Relaxed point defects in AsSb2Y6Te6Cs3 (P-31m)

Each is one defect in a periodic cell, named by the atoms that it adds and removes. Nearby atoms may have rearranged, and its site needn't be the most stable one. Unless it was free, the lattice is the bulk crystal's, which may come from another functional.

Y in place of one Sb atom (As3Cs9Sb5Te18Y19, charge +2, atomic moments summing to 1.4 μB), relaxed in r2SCAN+rVV10:
54
Lattice="-11.4487 -6.6099 0 0 -13.2198 0 -7.6325 0 12.4187" pbc="T T T"
Sb -3.822 -2.209 0.001
Y -11.401 -15.378 0.96
Y -5.122 -13.184 1.714
Y -8.845 -11.077 1.684
Y -5.076 -8.739 1.679
Y -8.989 -6.643 1.674
Y -5.117 -4.461 1.705
Y -1.225 -2.201 1.714
Y -1.405 -11.536 1.789
Y -1.687 -6.223 1.812
Y -8.355 -15.291 1.851
Te -10.211 -17.45 3.179
Te -10.301 -13.332 3.202
Te -2.358 -8.87 3.16
Te -6.34 -10.972 3.435
Te -10.147 -8.855 3.435
Te -6.416 -6.624 3.433
Te -6.108 -15.399 3.63
Te -2.639 -13.419 3.595
Te -2.692 -4.205 3.612
Cs -11.449 -15.426 6.158
Cs -7.74 -13.149 6.19
Cs -11.393 -11.065 6.174
Cs -3.814 -10.944 6.172
Cs -7.638 -8.812 6.217
Cs -3.828 -6.739 6.18
Cs -11.349 -6.566 6.192
Cs -7.693 -4.441 6.175
Cs -15.247 -8.79 6.399
Te -12.691 -13.222 8.914
Te -16.533 -11.015 8.931
Te -12.75 -4.374 8.911
Te -8.925 -2.244 8.915
Te -16.598 -15.49 9.026
Te -8.938 -10.93 9.028
Te -12.699 -8.813 8.961
Te -16.558 -6.609 8.95
Te -8.83 -6.637 9.029
Y -10.111 -13.252 10.642
Y -17.641 -13.161 10.627
Y -10.243 -4.454 10.646
Y -17.867 -17.785 10.659
Y -14.007 -15.349 10.651
Y -13.998 -11.074 10.654
Y -17.857 -8.786 10.653
Y -10.281 -8.693 10.698
Y -13.944 -6.58 10.655
Sb -15.312 -17.59 12.396
As -15.203 -13.2 12.394
Sb -11.424 -11.017 12.387
Sb -15.269 -8.816 12.366
As -11.539 -6.551 12.391
Sb -7.642 -4.467 12.392
As -7.644 -0.101 12.385

Y in place of one Sb atom (As3Cs9Sb5Te18Y19, charge +4), relaxed in r2SCAN+rVV10:
54
Lattice="-11.4487 -6.6099 0 0 -13.2198 0 -7.6325 0 12.4187" pbc="T T T"
Sb -3.901 -15.442 0.045
As -7.752 -13.274 0.046
Sb -7.812 -17.519 0.063
Y -10.272 -15.374 0.39
Y -5.064 -13.137 1.745
Y -1.408 -11.202 1.653
Y -8.904 -11.062 1.69
Y -5.151 -8.764 1.718
Y -9.055 -6.67 1.704
Y -1.611 -6.521 1.703
Y -5.061 -4.545 1.739
Y -1.284 -2.175 1.752
Y -8.015 -15.261 2.239
Te -10.2 -17.308 3.065
Te -10.284 -13.46 3.102
Te -2.535 -8.872 3.312
Te -6.494 -6.621 3.436
Te -2.528 -13.191 3.48
Te -6.429 -11.023 3.451
Te -10.213 -8.855 3.476
Te -2.558 -4.413 3.489
Te -5.756 -2.224 3.828
Cs -11.517 -15.433 6.161
Cs -7.744 -13.221 6.218
Cs -11.387 -11.165 6.168
Cs -3.948 -10.891 6.231
Cs -3.939 -6.758 6.191
Cs -11.356 -6.465 6.183
Cs -7.762 -4.407 6.164
Cs -14.753 -8.757 6.316
Cs -7.662 -8.832 6.252
Te -16.481 -10.812 8.754
Te -16.487 -6.751 8.846
Te -12.819 -13.247 8.927
Te -9.005 -2.252 8.941
Te -9.005 -11.009 9.004
Te -8.92 -6.595 8.995
Te -12.86 -4.34 8.951
Te -12.601 -8.812 9.067
Te -16.908 -15.479 9.433
Y -17.729 -12.798 10.409
Y -6.497 -11.498 10.528
Y -10.221 -13.28 10.646
Y -14.035 -11.034 10.629
Y -14.079 -15.331 10.724
Y -17.927 -8.781 10.653
Y -13.947 -6.598 10.671
Y -10.328 -4.448 10.653
Y -10.157 -8.735 10.766
Sb -11.518 -11.011 12.373
Sb -15.333 -8.809 12.368
As -11.549 -6.601 12.404
Sb -7.715 -4.455 12.401
As -7.724 -0.084 12.393

Y in place of one Sb atom (As3Cs9Sb5Te18Y19, charge +6), loosely relaxed in r2SCAN+rVV10:
54
Lattice="-11.4487 -6.6099 0 0 -13.2198 0 -7.6325 0 12.4187" pbc="T T T"
As -7.702 -13.247 0.011
Sb -7.678 -17.534 0.124
Y -10.928 -15.333 0.104
As -4.119 -6.3 0.064
Sb -3.861 -2.227 0.12
Y -1.345 -11.664 1.332
Y -1.603 -6.046 1.64
Y -8.857 -11.052 1.694
Y -5.267 -8.773 1.7
Y -8.995 -6.747 1.742
Y -1.214 -2.212 1.801
Y -5.118 -13.223 1.906
Y -5.136 -4.416 1.936
Te -2.108 -8.866 1.977
Y -8.272 -15.223 2.056
Te -10.335 -17.349 2.806
Te -10.389 -13.371 3.049
Te -2.492 -13.197 3.517
Te -6.385 -10.949 3.523
Te -10.152 -8.883 3.527
Te -6.465 -6.679 3.521
Te -2.611 -4.331 3.672
Te -6.116 -2.181 3.885
Cs -11.577 -15.475 5.965
Cs -7.843 -13.076 6.217
Cs -11.337 -11.115 6.217
Cs -3.836 -10.858 6.176
Cs -14.87 -8.719 6.217
Cs -3.835 -6.883 6.179
Cs -11.269 -6.495 6.24
Cs -7.869 -4.534 6.208
Cs -7.741 -8.876 6.428
Te -16.448 -10.905 8.585
Te -16.432 -6.766 8.652
Te -12.708 -13.265 8.881
Te -12.8 -4.297 8.891
Te -9.024 -2.211 8.861
Te -12.638 -8.784 8.952
Te -16.824 -15.553 9.418
Te -8.821 -6.845 9.504
Y -17.457 -12.817 10.448
Y -17.841 -8.842 10.446
Y -14.031 -11.04 10.517
Te -8.678 -10.587 10.608
Y -13.948 -6.535 10.597
Y -10.341 -4.389 10.65
Y -17.458 -18.292 10.683
Y -14.03 -15.332 10.722
Y -10.259 -13.386 10.713
Y -10.725 -8.514 11.126
Sb -15.311 -8.801 12.28
As -19.001 -7.033 12.324
Sb -7.586 -4.379 12.298
Sb -11.779 -11.197 12.414

Y in place of one Sb atom (As3Cs9Sb5Te18Y19, charge +3, atomic moments summing to 0.7 μB), loosely relaxed in r2SCAN+rVV10:
54
Lattice="-11.4487 -6.6099 0 0 -13.2198 0 -7.6325 0 12.4187" pbc="T T T"
Sb -3.89 -15.44 0.04
As -7.744 -13.269 0.037
Sb -7.798 -17.527 0.072
Y -10.358 -15.298 0.283
Y -1.35 -11.206 1.626
Y -8.906 -11.08 1.686
Y -5.143 -8.764 1.716
Y -9.054 -6.658 1.702
Y -1.602 -6.531 1.71
Y -5.066 -4.53 1.743
Y -5.071 -13.153 1.751
Y -1.277 -2.189 1.753
Y -8.081 -15.29 2.237
Te -10.197 -17.345 3.096
Te -10.291 -13.434 3.135
Te -2.54 -8.892 3.318
Te -6.487 -6.627 3.439
Te -2.519 -13.191 3.462
Te -6.425 -11.02 3.45
Te -10.204 -8.866 3.476
Te -2.555 -4.415 3.499
Te -5.771 -2.228 3.821
Cs -11.519 -15.437 6.156
Cs -7.731 -13.215 6.225
Cs -11.387 -11.162 6.174
Cs -3.943 -10.907 6.233
Cs -7.667 -8.832 6.248
Cs -3.929 -6.759 6.183
Cs -11.362 -6.468 6.169
Cs -7.747 -4.404 6.156
Cs -14.768 -8.734 6.309
Te -16.47 -10.812 8.751
Te -12.812 -13.251 8.929
Te -16.496 -6.733 8.873
Te -9 -2.252 8.928
Te -9.003 -11 9.014
Te -8.925 -6.581 8.974
Te -12.853 -4.343 8.953
Te -12.61 -8.807 9.075
Te -16.886 -15.471 9.385
Y -17.731 -12.795 10.389
Y -17.958 -18.08 10.602
Y -14.031 -11.042 10.644
Y -14.092 -15.337 10.741
Y -10.211 -13.286 10.65
Y -17.923 -8.781 10.659
Y -13.965 -6.584 10.691
Y -10.323 -4.446 10.657
Y -10.158 -8.712 10.767
Sb -11.501 -11.013 12.378
Sb -15.331 -8.819 12.374
As -11.551 -6.593 12.409
Sb -7.708 -4.462 12.395
As -7.728 -0.14 12.398

Y in place of one Sb atom (As3Cs9Sb5Te18Y19, charge +5, atomic moments summing to 0.6 μB), loosely relaxed in r2SCAN+rVV10:
54
Lattice="-11.4487 -6.6099 0 0 -13.2198 0 -7.6325 0 12.4187" pbc="T T T"
Y -10.974 -15.517 0.032
As -7.691 -13.238 0.032
Sb -7.671 -17.538 0.126
As -4.078 -6.317 0.056
Sb -3.856 -2.218 0.125
Y -1.307 -11.655 1.3
Y -1.489 -6.084 1.591
Y -8.862 -11.048 1.714
Y -5.246 -8.78 1.694
Y -8.989 -6.723 1.75
Y -1.207 -2.193 1.813
Y -5.119 -13.22 1.899
Y -5.108 -4.431 1.919
Te -2.099 -8.882 1.983
Y -8.31 -15.23 2.05
Te -10.321 -17.376 2.897
Te -10.352 -13.342 3.142
Te -2.487 -13.173 3.51
Te -6.375 -10.942 3.532
Te -10.135 -8.87 3.547
Te -6.44 -6.688 3.526
Te -2.564 -4.376 3.637
Te -6.132 -2.187 3.864
Cs -11.594 -15.466 5.971
Cs -7.843 -13.073 6.228
Cs -11.322 -11.1 6.246
Cs -3.83 -10.852 6.185
Cs -14.909 -8.749 6.209
Cs -3.839 -6.868 6.193
Cs -11.278 -6.491 6.241
Cs -7.869 -4.537 6.207
Cs -7.744 -8.884 6.454
Te -16.483 -10.944 8.627
Te -16.438 -6.728 8.674
Te -12.724 -13.263 8.877
Te -12.799 -4.29 8.899
Te -9.02 -2.211 8.852
Te -12.683 -8.781 8.962
Te -16.813 -15.524 9.403
Te -8.837 -6.808 9.457
Te -8.782 -10.649 10.311
Y -17.826 -8.818 10.445
Y -17.512 -12.824 10.543
Y -14.055 -11.054 10.54
Y -13.955 -6.517 10.627
Y -17.524 -18.245 10.697
Y -14.04 -15.328 10.739
Y -10.267 -13.381 10.693
Y -10.331 -4.382 10.662
Y -10.704 -8.534 11.086
Sb -15.304 -8.802 12.297
As -18.979 -7.005 12.342
Sb -7.587 -4.271 12.311
Sb -11.766 -11.195 12.408

Y in place of one Cs atom (As3Cs8Sb6Te18Y19, charge +2), loosely relaxed in r2SCAN+rVV10:
54
Lattice="-11.4487 -6.6099 0 0 -13.2198 0 -7.6325 0 12.4187" pbc="T T T"
Sb -11.438 -15.425 0.031
Sb -11.44 -11.024 0.024
Sb -3.821 -11.025 0.029
Sb -7.634 -8.824 0.027
As -11.45 -6.614 0.044
As -3.815 -6.612 0.017
Sb -7.634 -4.397 0.029
Sb -3.828 -2.203 0.024
Y -8.821 -15.28 1.687
Y -5.236 -13.224 1.691
Y -8.83 -11.151 1.694
Y -1.255 -11.045 1.671
Y -8.932 -6.612 1.672
Y -1.257 -2.182 1.668
Y -5.039 -8.733 1.754
Y -1.366 -6.614 1.753
Y -5.039 -4.494 1.756
Te -6.351 -11.003 3.449
Te -6.345 -15.447 3.458
Te -10.197 -13.219 3.461
Te -2.512 -8.867 3.47
Te -6.414 -6.615 3.474
Te -2.512 -4.363 3.47
Te -10.198 -17.674 3.609
Te -2.496 -13.234 3.599
Te -10.209 -8.772 3.602
Y -11.454 -6.605 5.104
Cs -7.63 -13.22 6.249
Cs -3.817 -6.615 6.212
Cs -11.444 -15.355 6.269
Cs -11.451 -11.079 6.273
Cs -3.877 -10.989 6.271
Cs -7.577 -8.849 6.27
Cs -7.572 -4.373 6.268
Cs -3.868 -2.237 6.271
Te -12.698 -8.776 8.884
Te -8.952 -6.61 8.88
Te -12.697 -4.445 8.873
Te -16.558 -15.449 9.002
Te -12.692 -13.217 8.988
Te -16.555 -10.99 8.998
Te -8.931 -10.984 8.999
Te -16.503 -6.612 8.997
Te -8.927 -2.237 9.002
Y -14.006 -15.388 10.644
Y -14.003 -11.04 10.645
Y -17.854 -17.702 10.697
Y -17.772 -13.215 10.651
Y -10.091 -13.22 10.699
Y -17.854 -8.737 10.7
Y -10.222 -8.721 10.682
Y -13.888 -6.605 10.677
Y -10.227 -4.496 10.682
As -15.267 -13.222 12.411

Te in place of one As atom (As7Cs24Sb16Te49Y48, charge +1), relaxed in r2SCAN+rVV10:
144
Lattice="-11.4487 -6.6099 -12.4187 -11.4487 -6.6099 12.4187 -7.6325 13.2198 -12.4187" pbc="T T T"
Te -17.793 4.382 -21.381
Cs -19.071 2.202 -18.612
Cs -15.268 4.397 -18.613
Cs -19.079 6.606 -18.617
Te -20.329 0 -15.876
Te -24.186 2.228 -15.873
Te -16.552 2.228 -15.88
Te -20.371 4.379 -15.878
Te -12.735 4.386 -15.875
Te -16.506 6.61 -15.877
Te -12.737 8.84 -15.875
Y -14.04 -2.122 -14.15
Y -25.35 -0.003 -14.143
Y -17.731 0.005 -14.149
Y -21.662 2.136 -14.146
Y -14.037 2.138 -14.15
Y -17.85 4.477 -14.147
Y -13.916 6.609 -14.146
Y -10.221 8.731 -14.144
Sb -15.265 -4.406 -12.423
Sb -19.089 -2.199 -12.422
Sb -11.449 -2.203 -12.423
As -22.896 0.001 -12.417
As -15.266 0.002 -12.421
Sb -19.081 2.204 -12.42
Sb -11.449 2.212 -12.422
Sb -15.266 4.407 -12.419
As -11.45 6.609 -12.417
Y -20.309 -4.479 -10.693
Y -24.105 -2.148 -10.698
Y -16.521 -2.118 -10.708
Y -20.432 0.004 -10.694
Y -12.802 0.029 -10.707
Y -16.499 2.138 -10.695
Y -8.864 2.129 -10.693
Y -24.103 2.152 -10.7
Y -20.31 4.48 -10.694
Y -12.683 4.476 -10.694
Y -16.621 6.609 -10.694
Y -8.984 6.581 -10.699
Y -12.709 8.729 -10.7
Y -12.752 -4.353 -10.601
Y -27.919 -0.001 -10.593
Y -8.936 10.958 -10.592
Te -14.019 -6.609 -8.966
Te -25.421 -4.378 -8.962
Te -17.79 -4.367 -8.967
Te -10.163 -4.383 -8.968
Te -21.601 -2.232 -8.963
Te -17.841 0.005 -8.96
Te -10.219 0.004 -8.966
Te -21.6 2.228 -8.96
Te -13.979 2.234 -8.96
Te -17.795 4.382 -8.968
Te -10.161 4.372 -8.963
Te -14.025 6.6 -8.959
Te -6.394 6.608 -8.961
Te -14.012 -2.169 -8.935
Te -25.395 0.004 -8.923
Te -10.202 8.772 -8.923
Cs -15.273 -8.81 -6.194
Cs -19.06 -6.574 -6.239
Cs -22.899 -4.408 -6.211
Cs -15.269 -4.413 -6.197
Cs -7.63 -4.398 -6.194
Cs -19.075 -2.2 -6.209
Cs -11.441 -2.204 -6.197
Cs -22.856 0 -6.18
Cs -15.265 0 -6.209
Cs -7.673 0 -6.239
Cs -19.089 2.204 -6.222
Cs -11.454 2.2 -6.21
Cs -22.9 4.398 -6.225
Cs -15.261 4.413 -6.222
Cs -7.631 4.408 -6.209
Cs -11.469 6.575 -6.18
Cs -3.816 6.61 -6.21
Cs -15.256 8.81 -6.225
Te -20.327 -8.772 -3.496
Te -24.135 -6.608 -3.458
Te -16.505 -6.6 -3.46
Te -20.368 -4.372 -3.456
Te -12.735 -4.382 -3.451
Te -16.551 -2.234 -3.459
Te -8.93 -2.228 -3.459
Te -20.311 -0.004 -3.453
Te -12.689 -0.005 -3.459
Te -5.136 -0.004 -3.496
Te -16.518 2.169 -3.484
Te -8.929 2.232 -3.456
Te -20.366 4.383 -3.451
Te -12.74 4.367 -3.452
Te -5.108 4.378 -3.458
Te -16.511 6.609 -3.453
Y -21.594 -10.958 -1.828
Y -2.611 0.001 -1.827
Y -17.778 4.353 -1.818
Y -17.82 -8.729 -1.719
Y -21.546 -6.582 -1.72
Y -13.908 -6.61 -1.725
Y -17.846 -4.476 -1.725
Y -10.219 -4.48 -1.725
Y -6.426 -2.152 -1.719
Y -21.666 -2.129 -1.726
Y -14.031 -2.138 -1.724
Y -17.728 -0.029 -1.712
Y -10.098 -0.004 -1.725
Y -14.008 2.118 -1.712
Y -6.424 2.148 -1.72
Y -10.22 4.479 -1.726
Sb -19.081 -11.016 0
Sb -15.257 -8.809 0
As -19.079 -6.609 -0.002
As -11.449 -6.61 0
Sb -15.263 -4.407 0
Sb -7.641 -4.411 0
Sb -19.081 -2.212 0.003
Sb -11.448 -2.204 0
Sb -3.816 -2.204 0
As -15.263 -0.002 0.002
As -7.633 -0.001 -0.002
Te 0 0 0
Sb -19.08 2.203 0.004
Sb -11.441 2.199 0.003
Sb -15.265 4.406 0.005
Y -20.309 -8.731 1.725
Y -16.613 -6.608 1.727
Y -12.68 -4.477 1.728
Y -16.493 -2.138 1.73
Y -8.868 -2.136 1.727
Y -12.798 -0.005 1.73
Y -5.18 0.003 1.724
Y -16.49 2.122 1.73
Te -17.793 -8.84 3.455
Te -14.024 -6.61 3.458
Te -17.795 -4.385 3.455
Te -10.159 -4.38 3.458
Te -13.977 -2.228 3.46
Te -6.343 -2.227 3.454
Te -10.2 0 3.457
Cs -11.451 -6.605 6.199
Cs -15.262 -4.397 6.194
Cs -11.459 -2.201 6.193
Te -12.736 -4.383 8.961

Te in place of one Sb atom (As8Cs24Sb15Te49Y48, charge +1), relaxed in r2SCAN+rVV10:
144
Lattice="-11.4487 -6.6099 -12.4187 -11.4487 -6.6099 12.4187 -7.6325 13.2198 -12.4187" pbc="T T T"
Te -17.796 4.386 -21.383
Cs -19.08 2.204 -18.628
Cs -22.9 4.393 -18.618
Cs -15.264 4.406 -18.628
Te -20.327 -0.001 -15.875
Te -24.196 2.222 -15.867
Te -16.551 2.224 -15.872
Te -20.367 4.379 -15.874
Te -12.734 4.377 -15.871
Te -16.506 6.607 -15.872
Te -12.737 8.837 -15.872
Y -14.106 -2.129 -14.176
Y -25.355 -0.01 -14.138
Y -17.744 0.006 -14.145
Y -21.667 2.134 -14.146
Y -14.037 2.142 -14.145
Y -17.85 4.479 -14.143
Y -13.914 6.611 -14.143
Y -10.218 8.743 -14.145
As -11.448 -6.602 -12.418
Sb -15.255 -4.401 -12.418
Sb -19.082 -2.203 -12.419
Te -11.448 -2.202 -12.418
As -22.899 0.002 -12.419
As -15.258 -0.004 -12.419
Sb -19.082 2.204 -12.418
Sb -11.449 2.193 -12.419
Sb -15.265 4.407 -12.419
As -11.448 6.608 -12.418
Y -20.316 -4.478 -10.693
Y -12.714 -4.543 -10.661
Y -24.128 -2.136 -10.694
Y -16.504 -2.135 -10.694
Y -28.06 -0.008 -10.693
Y -20.434 0 -10.692
Y -12.841 0.061 -10.663
Y -24.118 2.128 -10.695
Y -16.508 2.147 -10.695
Y -8.861 2.14 -10.694
Y -20.312 4.48 -10.693
Y -12.685 4.487 -10.698
Y -16.618 6.613 -10.695
Y -8.985 6.609 -10.691
Y -12.684 8.742 -10.694
Y -8.867 11.069 -10.692
Te -25.427 -4.377 -8.967
Te -17.788 -4.383 -8.965
Te -10.169 -4.361 -8.989
Te -21.61 -2.228 -8.965
Te -13.957 -2.228 -8.989
Te -25.472 0.003 -8.966
Te -17.829 0.006 -8.969
Te -10.218 -0.017 -8.987
Te -21.61 2.232 -8.964
Te -17.793 4.386 -8.962
Te -10.17 4.375 -8.97
Te -14.021 6.605 -8.963
Te -6.39 6.613 -8.962
Te -10.163 8.837 -8.962
Te -14.032 -6.63 -8.945
Te -13.986 2.244 -8.947
Cs -26.707 -6.606 -6.212
Cs -19.083 -6.617 -6.211
Cs -11.441 -6.606 -6.206
Cs -22.903 -4.409 -6.212
Cs -15.262 -4.4 -6.21
Cs -7.637 -4.41 -6.208
Cs -19.078 -2.191 -6.217
Cs -11.448 -2.205 -6.205
Cs -22.899 -0.001 -6.209
Cs -15.262 -0.009 -6.211
Cs -7.64 0.002 -6.207
Cs -19.083 2.203 -6.21
Cs -11.444 2.199 -6.211
Cs -22.887 4.402 -6.201
Cs -15.265 4.405 -6.209
Cs -7.643 4.412 -6.216
Cs -11.449 6.61 -6.208
Te -16.512 -6.608 -3.455
Te -20.356 -4.361 -3.473
Te -12.736 -4.383 -3.453
Te -16.552 -2.231 -3.454
Te -8.922 -2.228 -3.454
Te -20.323 -0.001 -3.454
Te -12.691 0 -3.459
Te -5.058 0.005 -3.453
Te -16.55 2.226 -3.457
Te -8.918 2.23 -3.452
Te -12.74 4.383 -3.455
Te -5.126 4.381 -3.473
Te -16.501 6.593 -3.471
Te -20.389 -8.841 -3.429
Te -24.127 -6.627 -3.43
Te -20.36 4.385 -3.45
Y -21.634 -11.151 -1.754
Y -21.503 -6.546 -1.757
Y -17.841 -8.743 -1.725
Y -13.908 -6.611 -1.725
Y -17.836 -4.466 -1.725
Y -10.216 -4.477 -1.724
Y -21.664 -2.12 -1.723
Y -14.029 -2.13 -1.725
Y -6.402 -2.136 -1.725
Y -17.725 -0.001 -1.724
Y -10.1 0 -1.724
Y -2.469 -0.007 -1.724
Y -14.031 2.131 -1.724
Y -6.41 2.129 -1.722
Y -17.843 4.459 -1.724
Y -10.219 4.475 -1.724
Sb -19.09 -11.011 0
Sb -15.264 -8.813 0.001
As -19.088 -6.614 0
As -11.448 -6.61 0.001
Sb -15.263 -4.405 0
Sb -7.632 -4.407 0
Sb -19.081 -2.203 0
Sb -11.448 -2.203 0
Sb -3.816 -2.204 0.001
As -15.264 0 0
As -7.631 0.001 0
Sb -19.081 2.202 0
Sb -11.449 2.204 0
Sb -15.265 4.405 0
Y -16.602 -6.603 1.725
Y -12.676 -4.475 1.725
Y -16.495 -2.129 1.726
Y -8.866 -2.137 1.724
Y -12.801 0.001 1.723
Y -5.177 -0.006 1.722
Y -16.496 2.131 1.725
Y -20.238 -8.738 1.757
Te -17.769 -8.836 3.473
Te -14.022 -6.608 3.456
Te -17.794 -4.384 3.454
Te -10.16 -4.381 3.458
Te -13.976 -2.227 3.454
Te -6.341 -2.226 3.452
Te -10.205 -0.003 3.454
Cs -11.455 -6.603 6.21
Cs -15.259 -4.406 6.21
Cs -7.635 -4.399 6.211
Cs -11.449 -2.203 6.205
Te -12.727 -4.364 8.989

Sb in place of one Te atom (As8Cs24Sb17Te47Y48, charge -1), relaxed in r2SCAN+rVV10:
144
Lattice="-11.4487 -6.6099 -12.4187 -11.4487 -6.6099 12.4187 -7.6325 13.2198 -12.4187" pbc="T T T"
As -19.076 6.61 -24.832
Te -17.814 4.361 -21.386
Cs -19.077 2.202 -18.625
Cs -22.894 4.406 -18.626
Cs -15.265 4.402 -18.647
Cs -19.056 6.609 -18.633
Te -20.321 0.002 -15.877
Te -24.187 2.224 -15.868
Te -16.551 2.227 -15.871
Te -20.366 4.378 -15.88
Te -12.738 4.383 -15.875
Te -16.507 6.607 -15.875
Te -12.734 8.838 -15.871
Y -14.025 -2.134 -14.141
Y -25.355 0 -14.114
Y -17.731 0 -14.142
Y -21.673 2.13 -14.127
Y -14.031 2.135 -14.145
Y -17.85 4.476 -14.143
Y -13.912 6.612 -14.147
Y -10.213 8.747 -14.143
Sb -15.262 -4.406 -12.42
Sb -19.076 -2.202 -12.419
Sb -11.447 -2.199 -12.419
As -22.881 0.002 -12.429
As -15.262 0.001 -12.419
Sb -19.077 2.204 -12.419
Sb -11.447 2.204 -12.419
Sb -22.897 4.403 -12.413
Sb -15.262 4.408 -12.419
As -11.448 6.61 -12.419
Sb -11.446 11.017 -12.418
Y -20.317 -4.474 -10.699
Y -12.667 -4.484 -10.698
Y -16.495 -2.134 -10.696
Y -20.441 0.001 -10.696
Y -12.799 0 -10.694
Y -16.498 2.135 -10.696
Y -8.861 2.129 -10.695
Y -20.318 4.475 -10.698
Y -12.679 4.478 -10.696
Y -16.618 6.611 -10.697
Y -8.982 6.613 -10.697
Y -12.677 8.745 -10.697
Y -8.852 11.094 -10.699
Y -24.158 -2.083 -10.639
Y -27.991 0 -10.636
Y -24.159 2.086 -10.639
Te -14.02 -6.61 -8.96
Te -25.432 -4.413 -8.966
Te -17.787 -4.385 -8.963
Te -10.18 -4.357 -8.967
Te -21.576 -2.24 -8.97
Te -13.978 -2.225 -8.965
Te -17.833 0.004 -8.964
Te -10.207 0.006 -8.956
Te -21.577 2.244 -8.969
Te -13.977 2.233 -8.962
Te -17.787 4.388 -8.962
Te -10.159 4.383 -8.965
Te -14.02 6.61 -8.96
Te -6.392 6.608 -8.962
Te -10.162 8.837 -8.963
Sb -25.468 0.002 -8.939
Cs -19.079 -6.606 -6.21
Cs -22.907 -4.387 -6.218
Cs -15.259 -4.407 -6.207
Cs -7.633 -4.397 -6.229
Cs -19.078 -2.198 -6.209
Cs -11.446 -2.2 -6.203
Cs -22.893 0.001 -6.236
Cs -15.262 0 -6.21
Cs -7.633 -0.001 -6.206
Cs -19.081 2.202 -6.207
Cs -11.446 2.203 -6.206
Cs -22.903 4.386 -6.213
Cs -15.265 4.407 -6.208
Cs -7.632 4.406 -6.209
Cs -19.078 6.607 -6.204
Cs -11.447 6.611 -6.207
Cs -3.82 6.612 -6.211
Te -20.37 -8.837 -3.456
Te -24.138 -6.609 -3.461
Te -16.51 -6.609 -3.458
Te -20.372 -4.38 -3.458
Te -16.553 -2.233 -3.456
Te -20.324 0.001 -3.453
Te -12.693 0 -3.456
Te -16.552 2.225 -3.456
Te -8.916 2.233 -3.453
Te -20.363 4.378 -3.46
Te -5.096 4.379 -3.455
Te -12.736 -4.389 -3.45
Te -8.92 -2.224 -3.444
Te -5.052 0.001 -3.449
Te -12.737 4.384 -3.449
Te -16.5 6.608 -3.448
Y -21.654 -11.095 -1.705
Y -17.846 -8.752 -1.71
Y -21.542 -6.612 -1.723
Y -13.918 -6.625 -1.717
Y -17.851 -4.48 -1.723
Y -10.214 -4.479 -1.726
Y -21.667 -2.131 -1.726
Y -14.031 -2.132 -1.723
Y -6.397 -2.133 -1.723
Y -17.726 0.003 -1.723
Y -10.101 0.013 -1.715
Y -2.443 -0.002 -1.717
Y -14.03 2.142 -1.711
Y -6.398 2.135 -1.72
Y -17.838 4.484 -1.706
Y -10.224 4.485 -1.706
Sb -19.084 -11.002 -0.003
As -19.082 -6.606 -0.002
As -11.446 -6.609 0.001
Sb -15.263 -4.404 -0.002
Sb -7.631 -4.406 0.002
Sb -19.081 -2.204 -0.001
Sb -11.446 -2.207 0
As -15.265 -0.004 -0.002
As -7.627 -0.001 0
Sb -19.081 2.2 -0.001
Sb -11.449 2.21 0.006
Sb -15.267 4.393 -0.004
Y -20.309 -8.744 1.727
Y -16.613 -6.617 1.72
Y -12.678 -4.477 1.723
Y -16.494 -2.131 1.723
Y -8.862 -2.131 1.722
Y -12.798 0.007 1.718
Y -5.165 0 1.723
Y -16.493 2.136 1.724
Te -17.801 -8.803 3.456
Te -14.017 -6.605 3.461
Te -17.789 -4.376 3.454
Te -10.157 -4.378 3.458
Te -13.974 -2.231 3.453
Te -6.343 -2.229 3.457
Te -10.202 -0.003 3.458
Cs -15.26 -4.408 6.211
Cs -7.631 -4.406 6.209
Cs -11.452 -2.203 6.209
Te -12.73 -4.381 8.962
